Relaxed structures from a DFT study of a Si dangling bond (backed by three Si) near the interface of SiO2 on Si0.75Ge0.25(001) strained to Si

They can include metastable forms and reference structures, such as a clean host or a free molecule. Learned potentials proposed many of the starting structures, and made any amorphous part.

A reaction's end (Ge20H7O70Si113, net moment 1 μB), relaxed in r2SCAN:
210
Lattice="10.8886 0 0 0 10.8886 0 0.5327 0.1803 30.2467" pbc="T T T"
O 2.825 8.199 0.143
O 8.346 2.703 0.241
Si 4.432 4.131 0.635
Si 1.671 7.099 0.586
Si 3.945 9.324 0.62
Si 1.294 1.297 0.728
Si 7.263 1.566 0.756
Si 9.459 3.772 0.836
Si 7.466 7.448 0.754
Si 9.192 9.142 0.81
Si 2.832 5.424 1.844
Si 8.323 5.537 1.925
Si 2.842 0.045 1.969
Si 5.702 2.777 2.05
Si 0.133 8.205 1.983
Si 5.585 8.217 1.956
Si 8.304 10.878 2.121
Si 0.056 2.617 2.196
Si 4.229 1.414 3.321
Si 1.514 4.086 3.319
Si 4.213 6.786 3.266
Si 7.022 4.163 3.385
Si 9.698 6.812 3.36
Si 1.496 9.563 3.354
Si 6.861 9.566 3.417
Si 9.625 1.297 3.544
Si 2.888 2.77 4.707
Ge 5.55 5.451 4.738
Si 2.886 8.18 4.666
Si 8.307 8.195 4.709
Ge 5.516 0.037 4.795
Si 8.32 2.776 4.79
Ge 0.142 5.423 4.755
Ge 0.138 10.825 4.847
Ge 1.539 6.844 6.13
Ge 6.955 6.847 6.144
Si 4.167 9.511 6.147
Ge 1.533 1.405 6.151
Ge 6.939 1.424 6.18
Si 4.203 4.087 6.154
Si 9.674 4.073 6.185
Si 9.62 9.483 6.192
Si 8.312 5.441 7.525
Si 2.876 5.454 7.537
Si 5.555 8.201 7.53
Si 11.011 8.161 7.536
Si 2.853 10.882 7.535
Si 8.301 10.895 7.545
Si 0.137 2.734 7.558
Si 5.555 2.767 7.554
Si 4.193 1.389 8.875
Si 9.646 1.378 8.917
Si 1.524 4.077 8.895
Si 6.957 4.093 8.903
Si 4.211 6.838 8.909
Si 9.659 6.8 8.887
Si 1.484 9.523 8.89
Si 6.925 9.543 8.896
Si 8.302 8.171 10.223
Si 2.888 2.746 10.274
Si 8.306 2.753 10.293
Ge 5.577 5.446 10.293
Ge 11.011 5.409 10.273
Si 2.856 8.207 10.276
Ge 5.531 10.916 10.272
Ge 11.001 10.867 10.298
Si 9.601 9.48 11.649
Ge 1.538 1.378 11.683
Ge 6.897 1.422 11.705
Si 4.224 4.075 11.697
Si 9.662 4.069 11.707
Ge 1.519 6.799 11.675
Ge 6.981 6.839 11.699
Si 4.171 9.573 11.685
Si 10.94 8.109 13.01
Si 5.56 8.242 13.001
Si 8.227 10.829 12.99
Si 11.043 2.723 13.052
Si 2.915 5.438 13.071
Si 8.339 5.437 13.099
Si 2.862 10.91 13.137
Si 5.541 2.787 13.165
Si 9.608 1.294 14.255
Si 1.422 9.436 14.317
Si 1.558 4.063 14.411
Si 4.271 6.891 14.375
Si 6.882 9.533 14.433
Si 6.98 4.14 14.507
Si 9.649 6.806 14.502
Si 4.188 1.424 14.564
Si 10.899 10.756 15.589
Si 8.376 2.655 15.706
Si 2.806 8.163 15.702
Ge 11.092 5.416 15.82
Ge 5.772 5.745 15.846
Si 8.273 8.224 15.809
Si 3.029 2.979 15.947
Ge 5.58 10.921 15.911
O 1.077 0.897 16.294
Si 10.079 3.623 16.985
Si 4.21 4.607 17.086
Si 1.816 6.58 17.124
Si 3.955 9.615 17.098
Si 9.421 9.761 17.1
Si 7.3 1.166 17.157
Si 0.813 2.011 17.442
O 2.321 2.629 17.448
Ge 6.937 7.185 17.504
O 3.03 5.612 17.653
O 8.371 10.91 17.656
H 3.025 10.54 17.803
H 9.651 3.989 18.348
O 5.018 3.984 18.356
O 1.107 7.222 18.441
O 9.996 8.974 18.423
O 6.802 2.014 18.459
Si 5.334 8.566 18.618
O 11.204 1.21 18.758
Si 6.319 3.412 19.116
O 7.548 4.479 19.154
O 9.593 6.424 19.192
Si 10.634 7.68 19.173
Si 8.011 6.033 19.379
O 5.926 9.862 19.46
O 4.752 7.536 19.767
Si 10.921 1.248 20.345
O 5.842 3.12 20.616
O 9.33 1.188 20.705
O 11.045 8.146 20.666
O 0.667 2.622 20.879
O 4.642 0.8 21.026
O 7.744 6.34 20.966
Si 5.634 10.418 20.959
O 0.704 10.792 20.969
O 3.254 2.988 21.245
Si 4.561 7.674 21.377
Si 4.71 2.357 21.473
O 1.576 4.985 21.629
Si 10.937 9.454 21.613
O 7.038 10.904 21.569
O 3.036 7.279 21.736
Si 8.594 0.267 21.831
Si 1.772 3.364 21.787
O 4.936 9.203 21.786
O 9.356 9.728 21.863
O 5.517 6.669 22.199
Si 7.017 6.112 22.402
Si 2.317 6.085 22.558
O 7.001 4.551 22.856
O 5.207 2.54 23.007
O 0.795 9.183 23.011
O 8.737 0.991 23.261
O 1.499 2.835 23.286
O 3.453 5.243 23.347
O 7.707 6.963 23.595
O 1.323 6.707 23.666
Si 6.212 3.512 23.832
H 1.971 3.222 24.031
Si 0.657 8.085 24.184
O 10.002 7.797 24.478
Si 8.09 1.211 24.716
O 7.211 2.571 24.685
O 5.356 4.395 24.887
Si 3.919 5.122 24.88
Si 8.58 7.228 24.929
O 7.179 10.8 25.112
O 2.774 4.178 25.546
O 4.013 6.588 25.539
O 1.348 8.635 25.52
O 9.324 1.411 25.741
O 8.769 5.83 25.74
O 7.908 8.355 25.895
O 5.403 8.852 25.928
Si 6.852 9.57 26.126
H 2.82 10.612 26.09
O 0.781 2.65 26.367
Si 4.525 7.67 26.634
Si 2.141 9.449 26.67
Si 10.174 2.213 26.849
Si 2.035 3.554 26.84
O 9.399 3.6 27.179
Si 8.97 5.164 27.204
O 3.238 8.406 27.288
H 9.938 8.465 27.306
O 3.096 2.616 27.614
O 6.915 10.21 27.621
O 5.224 4.194 27.66
O 5.393 6.841 27.723
O 1.594 4.791 27.773
O 1.107 9.969 27.806
O 5.382 1.482 27.978
O 7.573 5.26 27.983
O 10.143 6.012 27.974
O 10.347 1.184 28.097
Si 4.557 2.843 28.266
Si 6.018 5.47 28.318
Si 6.157 0.253 28.712
Si 0.577 5.523 28.788
H 8.293 7.964 28.801
Si 11.031 10.785 28.816
O 7.626 7.587 29.389
O 1.381 6.732 29.505
O 9.928 9.764 29.454
O 5.101 10.219 29.527
O 7.239 0.93 29.699
O 4.433 3.131 29.858
O 10.959 4.433 29.859
O 5.785 5.388 29.931
H 2.353 2.439 30.004
O 0.967 0.378 30.113

A reaction's end (Ge20H7O70Si113, net moment 1 μB), relaxed in r2SCAN:
210
Lattice="10.8886 0 0 0 10.8886 0 0.5327 0.1803 30.2467" pbc="T T T"
O 2.804 8.201 0.11
O 8.336 2.702 0.202
Si 4.43 4.118 0.635
Si 1.664 7.1 0.59
Si 3.904 9.328 0.625
Si 1.308 1.298 0.731
Si 7.249 1.582 0.754
Si 9.462 3.741 0.828
Si 9.233 9.184 0.833
Si 7.58 7.511 0.995
Si 2.829 5.417 1.826
Si 8.368 5.517 1.933
Si 5.57 8.238 1.922
Si 2.838 0.052 1.977
Si 0.142 8.208 1.993
Si 5.704 2.789 2.056
Si 8.294 10.895 2.114
Si 0.056 2.598 2.187
Si 4.216 6.788 3.242
Si 4.23 1.422 3.321
Si 1.52 4.072 3.304
Si 7.031 4.173 3.385
Si 9.701 6.825 3.364
Si 1.502 9.565 3.361
Si 6.869 9.552 3.398
Si 9.617 1.3 3.544
Si 2.888 2.77 4.698
Ge 0.157 5.418 4.739
Ge 5.553 5.464 4.728
Si 2.899 8.18 4.653
Si 8.304 8.193 4.695
Ge 5.523 0.037 4.776
Si 8.325 2.785 4.785
Ge 0.132 10.826 4.844
Ge 1.532 1.408 6.143
Si 4.205 4.091 6.142
Ge 1.551 6.841 6.118
Ge 6.959 6.855 6.142
Si 4.175 9.514 6.136
Ge 6.941 1.426 6.168
Si 9.683 4.079 6.178
Si 9.615 9.479 6.186
Si 5.557 2.769 7.54
Si 8.317 5.442 7.514
Si 2.882 5.457 7.528
Si 5.556 8.206 7.522
Si 11.017 8.16 7.519
Si 2.857 10.883 7.521
Si 8.304 10.899 7.534
Si 0.139 2.737 7.55
Si 4.195 1.392 8.862
Si 9.649 1.381 8.906
Si 1.528 4.08 8.884
Si 6.961 4.093 8.889
Si 4.214 6.841 8.899
Si 9.663 6.803 8.874
Si 1.488 9.523 8.876
Si 6.929 9.547 8.885
Si 8.306 8.174 10.211
Si 2.892 2.748 10.262
Si 8.309 2.755 10.284
Ge 5.582 5.448 10.28
Ge 11.013 5.412 10.262
Si 2.859 8.209 10.266
Ge 5.533 10.919 10.261
Ge 11.004 10.867 10.285
Si 9.604 9.483 11.639
Ge 1.541 1.38 11.67
Ge 6.898 1.425 11.696
Si 4.228 4.077 11.686
Si 9.665 4.072 11.697
Ge 1.521 6.801 11.666
Ge 6.985 6.842 11.687
Si 4.173 9.576 11.675
Si 11.046 2.726 13.041
Si 10.942 8.113 13
Si 5.563 8.244 12.99
Si 8.229 10.831 12.98
Si 2.918 5.44 13.061
Si 8.341 5.44 13.088
Si 2.865 10.913 13.127
Si 5.541 2.789 13.155
Si 9.612 1.296 14.243
Si 1.424 9.44 14.308
Si 1.562 4.064 14.402
Si 4.274 6.894 14.365
Si 6.883 9.536 14.424
Si 6.982 4.142 14.495
Si 9.651 6.81 14.492
Si 4.188 1.427 14.557
Si 10.9 10.759 15.58
Si 8.377 2.658 15.693
Si 2.809 8.166 15.692
Ge 11.095 5.42 15.807
Ge 5.773 5.745 15.836
Si 8.274 8.226 15.8
Si 3.028 2.98 15.944
Ge 5.582 10.924 15.903
O 1.074 0.897 16.295
Si 10.076 3.63 16.972
Si 7.303 1.171 17.147
Si 4.212 4.61 17.079
Si 1.819 6.582 17.112
Si 3.958 9.617 17.092
Si 9.42 9.765 17.091
Si 0.806 2.018 17.435
O 2.316 2.633 17.446
Ge 6.939 7.187 17.497
O 3.032 5.615 17.647
O 8.372 10.914 17.651
H 3.028 10.54 17.801
H 9.645 3.997 18.333
O 5.021 3.992 18.353
O 1.108 7.223 18.43
O 9.996 8.979 18.417
O 6.81 2.023 18.452
Si 5.337 8.567 18.61
O 11.187 1.221 18.753
Si 6.323 3.419 19.109
O 7.549 4.489 19.165
O 9.594 6.429 19.193
Si 10.637 7.683 19.161
Si 8.011 6.044 19.38
O 5.929 9.862 19.457
O 4.761 7.537 19.766
Si 10.912 1.255 20.339
O 5.846 3.121 20.61
O 9.325 1.198 20.722
O 11.052 8.149 20.655
O 0.664 2.626 20.874
O 4.641 0.802 21.021
O 7.75 6.356 20.972
Si 5.633 10.419 20.953
O 0.698 10.798 20.958
O 3.254 2.989 21.237
Si 4.564 7.678 21.372
Si 4.711 2.359 21.462
O 1.581 4.986 21.613
Si 10.937 9.457 21.596
O 7.033 10.905 21.573
O 3.038 7.283 21.731
Si 8.59 0.261 21.833
Si 1.773 3.366 21.775
O 4.933 9.207 21.784
O 9.354 9.723 21.851
O 5.519 6.679 22.206
Si 7.021 6.126 22.405
Si 2.315 6.087 22.543
O 7.01 4.564 22.86
O 5.207 2.549 22.997
O 0.792 9.19 22.998
O 8.727 0.957 23.28
O 1.5 2.842 23.277
O 3.448 5.251 23.344
O 1.308 6.704 23.643
O 7.702 6.979 23.612
Si 6.212 3.519 23.82
H 1.98 3.223 24.019
Si 0.662 8.088 24.166
O 10.008 7.813 24.488
Si 8.082 1.214 24.727
O 7.205 2.573 24.678
O 5.357 4.402 24.877
Si 3.919 5.126 24.873
Si 8.59 7.239 24.935
O 7.178 10.812 25.175
O 2.777 4.186 25.547
O 4.019 6.588 25.543
O 1.375 8.624 25.495
O 9.313 1.432 25.749
O 8.788 5.834 25.737
O 7.944 8.357 25.94
O 5.424 8.841 25.94
H 2.818 10.619 26.093
Si 6.867 9.559 26.156
O 0.773 2.659 26.343
Si 4.523 7.67 26.637
Si 2.137 9.449 26.657
Si 2.006 3.582 26.83
Si 10.178 2.222 26.852
O 9.412 3.618 27.193
Si 8.953 5.163 27.199
O 3.24 8.415 27.283
O 3.051 2.656 27.64
O 5.208 4.169 27.628
O 1.501 4.839 27.707
O 5.393 6.842 27.734
O 6.918 10.145 27.69
O 1.065 9.947 27.764
O 5.34 1.451 27.932
O 7.548 5.282 27.966
O 10.054 6.068 28.042
O 10.357 1.195 28.093
Si 4.535 2.825 28.255
Si 5.982 5.439 28.3
Si 6.121 0.258 28.722
Si 0.538 5.542 28.797
Si 11.043 10.787 28.805
H 8.691 7.251 28.871
H 7.761 8.515 28.905
O 7.882 7.622 29.288
O 1.36 6.737 29.505
O 9.936 9.779 29.453
O 5.072 10.218 29.525
O 7.195 0.963 29.689
O 4.468 3.104 29.845
O 10.947 4.418 29.836
O 5.778 5.371 29.908
H 2.374 2.467 30.04
O 1.024 0.379 30.066

A reaction's end (Ge20H7O70Si113, net moment 1 μB), relaxed in r2SCAN:
210
Lattice="10.8886 0 0 0 10.8886 0 0.5327 0.1803 30.2467" pbc="T T T"
O 2.85 8.196 0.14
O 8.342 2.696 0.237
Si 4.438 4.137 0.614
Si 1.684 7.11 0.58
Si 7.74 7.379 0.552
Si 3.993 9.29 0.615
Si 1.346 1.299 0.711
Si 7.26 1.567 0.768
Si 9.428 3.786 0.837
Si 9.229 9.211 0.807
Si 2.837 5.425 1.833
Si 2.868 0.024 1.981
Si 5.691 2.781 2.048
Si 8.274 5.487 2.003
Si 0.143 8.221 1.969
Si 5.628 8.162 1.953
Si 8.309 10.9 2.134
Si 0.067 2.61 2.165
Si 4.234 1.408 3.323
Si 1.52 4.078 3.301
Si 4.216 6.788 3.263
Si 9.691 6.821 3.334
Si 6.984 4.14 3.439
Si 6.878 9.538 3.394
Si 1.504 9.555 3.357
Si 9.633 1.316 3.541
Si 2.886 2.765 4.71
Ge 0.142 5.417 4.733
Si 2.885 8.174 4.677
Si 8.315 8.189 4.711
Si 8.32 2.763 4.816
Ge 5.522 5.453 4.766
Ge 0.14 10.828 4.843
Ge 5.524 10.905 4.781
Ge 1.532 6.831 6.129
Ge 6.955 6.845 6.145
Si 4.173 9.505 6.147
Ge 1.532 1.401 6.152
Ge 6.939 1.398 6.185
Si 4.189 4.079 6.17
Si 9.677 4.08 6.184
Si 9.624 9.481 6.192
Si 2.865 5.447 7.549
Si 8.313 5.44 7.529
Si 5.558 8.197 7.535
Si 11.012 8.156 7.537
Si 2.857 10.879 7.537
Si 0.137 2.732 7.56
Si 5.554 2.755 7.555
Si 8.303 10.883 7.555
Si 4.192 1.384 8.88
Si 9.647 1.375 8.918
Si 1.518 4.071 8.905
Si 6.958 4.085 8.901
Si 4.21 6.833 8.91
Si 9.657 6.799 8.891
Si 1.488 9.517 8.89
Si 6.925 9.536 8.905
Si 8.302 8.166 10.232
Si 2.888 2.741 10.281
Si 8.306 2.748 10.297
Ge 5.578 5.44 10.293
Ge 11.006 5.406 10.28
Si 2.857 8.203 10.28
Ge 5.531 10.912 10.277
Ge 11.004 10.863 10.299
Ge 1.538 1.373 11.688
Ge 6.897 1.419 11.708
Si 4.225 4.072 11.7
Si 9.659 4.066 11.712
Ge 1.519 6.795 11.678
Ge 6.98 6.832 11.704
Si 9.603 9.478 11.653
Si 4.17 9.569 11.69
Si 10.941 8.105 13.013
Si 5.56 8.237 13.005
Si 8.228 10.827 12.993
Si 11.042 2.72 13.056
Si 2.915 5.435 13.075
Si 8.338 5.433 13.105
Si 2.863 10.906 13.142
Si 5.542 2.785 13.168
Si 9.607 1.291 14.259
Si 1.422 9.432 14.321
Si 1.558 4.06 14.415
Si 4.27 6.889 14.38
Si 6.883 9.53 14.435
Si 6.98 4.137 14.513
Si 9.65 6.803 14.505
Si 4.189 1.423 14.566
Si 10.9 10.754 15.591
Si 8.377 2.654 15.712
Si 2.807 8.161 15.707
Ge 11.093 5.413 15.825
Si 8.276 8.223 15.811
Ge 5.772 5.743 15.85
Ge 5.583 10.921 15.911
Si 3.03 2.977 15.95
O 1.079 0.898 16.289
Si 10.081 3.619 16.991
Si 4.21 4.606 17.09
Si 1.816 6.578 17.13
Si 3.957 9.618 17.097
Si 9.422 9.761 17.105
Si 7.3 1.165 17.161
Si 0.816 2.006 17.444
O 2.323 2.625 17.451
Ge 6.94 7.185 17.505
O 3.029 5.609 17.658
O 8.371 10.908 17.659
H 3.027 10.543 17.803
O 5.017 3.982 18.359
H 9.653 3.985 18.354
O 1.106 7.221 18.447
O 9.995 8.972 18.427
O 6.802 2.013 18.464
Si 5.339 8.57 18.612
O 11.21 1.196 18.755
Si 6.318 3.412 19.119
O 7.547 4.48 19.156
O 9.591 6.421 19.193
Si 10.632 7.677 19.177
Si 8.009 6.034 19.384
O 5.936 9.861 19.458
O 4.751 7.539 19.756
Si 10.924 1.235 20.342
O 5.843 3.124 20.62
O 9.332 1.177 20.696
O 11.035 8.14 20.673
O 0.673 2.606 20.876
O 4.651 0.799 21.022
O 7.743 6.344 20.971
Si 5.641 10.415 20.958
O 0.706 10.78 20.97
O 3.255 2.972 21.256
Si 4.555 7.676 21.364
Si 4.717 2.353 21.478
O 1.584 4.977 21.59
Si 10.936 9.448 21.621
O 7.042 10.897 21.575
O 3.027 7.282 21.714
Si 8.597 0.27 21.834
Si 1.772 3.36 21.78
O 4.933 9.202 21.778
O 9.359 9.731 21.883
O 5.505 6.667 22.186
Si 7.007 6.124 22.405
Si 2.315 6.077 22.526
O 6.996 4.567 22.872
O 5.221 2.534 23.009
O 0.796 9.171 23.016
O 8.74 1.018 23.251
O 1.484 2.86 23.288
O 3.452 5.238 23.318
O 1.312 6.681 23.632
O 7.678 6.999 23.594
Si 6.21 3.518 23.84
H 1.925 3.278 24.034
Si 0.656 8.053 24.173
O 10.003 7.761 24.466
Si 8.114 1.238 24.716
O 7.215 2.586 24.696
O 5.33 4.389 24.885
Si 3.914 5.155 24.855
Si 8.571 7.229 24.923
O 7.225 10.816 25.124
O 4.045 6.636 25.473
O 1.359 8.575 25.511
O 2.742 4.277 25.559
O 9.362 1.456 25.721
O 8.709 5.814 25.713
O 7.959 8.367 25.92
O 5.447 8.866 25.92
H 2.805 10.59 26.029
Si 6.894 9.581 26.129
O 0.796 2.72 26.392
Si 4.552 7.682 26.604
Si 2.143 9.431 26.635
Si 10.187 2.258 26.85
Si 2.078 3.588 26.861
O 9.362 3.618 27.189
Si 9.005 5.202 27.186
O 3.265 8.418 27.263
O 3.197 2.639 27.532
O 5.398 4.163 27.649
O 6.952 10.199 27.631
O 5.404 6.815 27.676
O 1.085 9.958 27.743
O 10.275 6.028 27.797
O 1.686 4.748 27.903
O 5.433 1.462 27.964
O 10.377 1.219 28.084
O 7.675 5.428 28.072
Si 4.642 2.846 28.228
Si 6.081 5.492 28.324
Si 6.184 0.235 28.72
H 7.785 8.028 28.678
Si 0.598 5.561 28.778
Si 11.07 10.81 28.779
O 1.406 6.768 29.489
O 7.283 7.874 29.489
O 9.965 9.835 29.458
O 5.105 10.224 29.527
O 7.25 0.913 29.721
O 4.47 3.143 29.814
O 10.855 4.539 29.852
O 5.794 5.401 29.926
O 1.084 0.396 30.026
H 2.423 2.488 30.045
H 9.463 6.943 30.055

A reaction's end (Ge20H7O70Si113, net moment 1 μB), relaxed in r2SCAN:
210
Lattice="10.8886 0 0 0 10.8886 0 0.5327 0.1803 30.2467" pbc="T T T"
O 2.819 8.195 0.115
O 8.34 2.696 0.201
Si 4.412 4.127 0.643
Si 1.673 7.096 0.588
Si 3.916 9.324 0.633
Si 1.272 1.264 0.705
Si 7.259 1.573 0.754
Si 9.459 3.749 0.817
Si 9.222 9.154 0.841
Si 7.551 7.496 0.979
Si 2.828 5.425 1.843
Si 8.351 5.512 1.925
Si 2.828 0.05 1.96
Si 5.697 2.78 2.042
Si 0.14 8.196 1.988
Si 5.564 8.234 1.954
Si 8.299 10.886 2.115
Si 0.062 2.604 2.168
Si 4.22 1.419 3.31
Si 1.517 4.071 3.304
Si 4.211 6.786 3.261
Si 7.022 4.164 3.379
Si 9.687 6.82 3.355
Si 1.499 9.559 3.353
Si 6.868 9.56 3.409
Si 9.628 1.3 3.531
Si 2.886 2.768 4.696
Ge 0.147 5.415 4.734
Ge 5.553 5.456 4.732
Si 2.891 8.181 4.658
Si 8.303 8.191 4.694
Ge 5.513 0.041 4.776
Si 8.325 2.778 4.774
Ge 0.135 10.825 4.838
Ge 1.532 1.406 6.142
Si 4.202 4.088 6.142
Ge 1.542 6.839 6.116
Ge 6.958 6.852 6.141
Si 4.17 9.515 6.137
Ge 6.939 1.427 6.163
Si 9.677 4.075 6.173
Si 9.614 9.479 6.182
Si 0.136 2.736 7.546
Si 5.558 2.769 7.539
Si 8.316 5.44 7.512
Si 2.878 5.455 7.525
Si 5.554 8.205 7.519
Si 11.014 8.16 7.519
Si 2.856 10.883 7.523
Si 8.301 10.898 7.529
Si 4.196 1.391 8.861
Si 9.646 1.379 8.903
Si 1.525 4.078 8.882
Si 6.96 4.093 8.889
Si 4.211 6.84 8.896
Si 9.661 6.801 8.872
Si 1.487 9.522 8.875
Si 6.928 9.546 8.882
Si 8.305 8.173 10.21
Si 2.892 2.748 10.26
Si 8.309 2.755 10.282
Ge 5.581 5.448 10.278
Ge 11.013 5.411 10.26
Si 2.858 8.209 10.264
Ge 5.534 10.918 10.259
Ge 11.002 10.867 10.283
Si 9.604 9.482 11.638
Ge 1.541 1.379 11.668
Ge 6.9 1.424 11.694
Si 4.228 4.077 11.685
Si 9.665 4.072 11.695
Ge 1.521 6.801 11.664
Ge 6.984 6.841 11.686
Si 4.173 9.576 11.673
Si 11.047 2.726 13.039
Si 10.943 8.112 13
Si 5.564 8.245 12.989
Si 8.232 10.832 12.98
Si 2.919 5.44 13.06
Si 8.343 5.44 13.086
Si 2.866 10.913 13.125
Si 5.544 2.79 13.153
Si 9.614 1.296 14.243
Si 1.426 9.44 14.307
Si 1.563 4.064 14.4
Si 4.275 6.895 14.363
Si 6.886 9.536 14.423
Si 6.985 4.143 14.494
Si 9.653 6.808 14.491
Si 4.19 1.427 14.554
Si 10.903 10.759 15.58
Si 8.381 2.659 15.694
Si 2.811 8.167 15.692
Ge 11.097 5.418 15.809
Ge 5.776 5.747 15.834
Si 8.277 8.227 15.799
Si 3.032 2.981 15.939
Ge 5.585 10.925 15.902
O 1.079 0.894 16.296
Si 10.082 3.626 16.975
Si 7.306 1.171 17.146
Si 4.215 4.611 17.074
Si 1.822 6.582 17.113
Si 3.961 9.618 17.091
Si 9.424 9.765 17.09
Si 0.816 2.014 17.437
O 2.323 2.633 17.441
Ge 6.942 7.189 17.494
O 3.036 5.615 17.645
O 8.376 10.915 17.649
H 3.031 10.541 17.801
O 5.025 3.991 18.346
H 9.653 3.993 18.337
O 1.113 7.225 18.432
O 10.002 8.98 18.416
O 6.813 2.022 18.452
Si 5.343 8.571 18.608
O 11.211 1.22 18.761
Si 6.329 3.422 19.103
O 7.556 4.49 19.151
O 9.599 6.432 19.191
Si 10.642 7.685 19.162
Si 8.016 6.045 19.374
O 5.939 9.867 19.452
O 4.766 7.545 19.767
Si 10.925 1.256 20.346
O 5.854 3.134 20.607
O 9.334 1.201 20.712
O 11.056 8.151 20.657
O 0.672 2.628 20.885
Si 5.637 10.432 20.944
O 4.645 0.815 21.002
O 7.752 6.352 20.965
O 0.701 10.798 20.975
O 3.263 3.002 21.233
Si 4.571 7.692 21.373
Si 4.719 2.369 21.454
O 1.593 4.99 21.637
Si 10.931 9.455 21.603
O 7.034 10.923 21.567
O 3.047 7.29 21.734
Si 8.594 0.268 21.823
Si 1.784 3.369 21.784
O 4.932 9.226 21.778
O 9.346 9.723 21.839
O 5.533 6.706 22.212
Si 7.03 6.138 22.404
Si 2.332 6.096 22.557
O 7 4.578 22.866
O 5.215 2.549 22.99
O 0.767 9.184 23.014
O 8.746 0.964 23.269
O 1.523 2.834 23.284
O 3.475 5.275 23.359
O 7.733 6.989 23.597
O 1.332 6.712 23.662
Si 6.215 3.519 23.819
H 1.988 3.229 24.029
Si 0.671 8.086 24.19
O 10.031 7.78 24.545
Si 8.09 1.215 24.712
O 7.22 2.577 24.664
O 5.353 4.374 24.892
Si 3.923 5.111 24.891
Si 8.588 7.233 24.947
O 7.165 10.817 25.131
O 2.757 4.175 25.531
O 1.404 8.642 25.501
O 4.042 6.548 25.61
O 9.311 1.418 25.749
O 8.72 5.827 25.755
O 7.938 8.377 25.918
O 5.418 8.837 25.936
Si 6.859 9.574 26.125
H 2.828 10.627 26.166
O 0.757 2.665 26.376
Si 4.54 7.667 26.662
Si 2.144 9.442 26.693
Si 2.021 3.561 26.833
Si 10.155 2.219 26.864
O 9.37 3.603 27.197
Si 8.967 5.176 27.22
O 3.252 8.402 27.311
O 3.089 2.615 27.586
O 5.226 4.178 27.635
O 6.909 10.179 27.644
O 1.603 4.802 27.769
O 5.458 6.88 27.776
O 1.056 9.917 27.797
O 10.159 6.033 27.942
O 5.36 1.467 27.976
O 7.584 5.301 28.037
O 10.336 1.169 28.093
Si 4.538 2.833 28.259
Si 6.01 5.43 28.317
Si 6.142 0.252 28.723
Si 0.576 5.532 28.782
Si 10.997 10.753 28.809
H 6.896 7.98 28.943
H 8.396 8.505 28.932
O 7.789 7.824 29.299
O 9.873 9.729 29.432
O 1.385 6.732 29.502
O 5.113 10.179 29.523
O 7.226 0.933 29.695
O 4.406 3.145 29.84
O 10.937 4.432 29.828
H 2.325 2.364 29.938
O 5.77 5.383 29.922
O 0.923 0.325 30.118
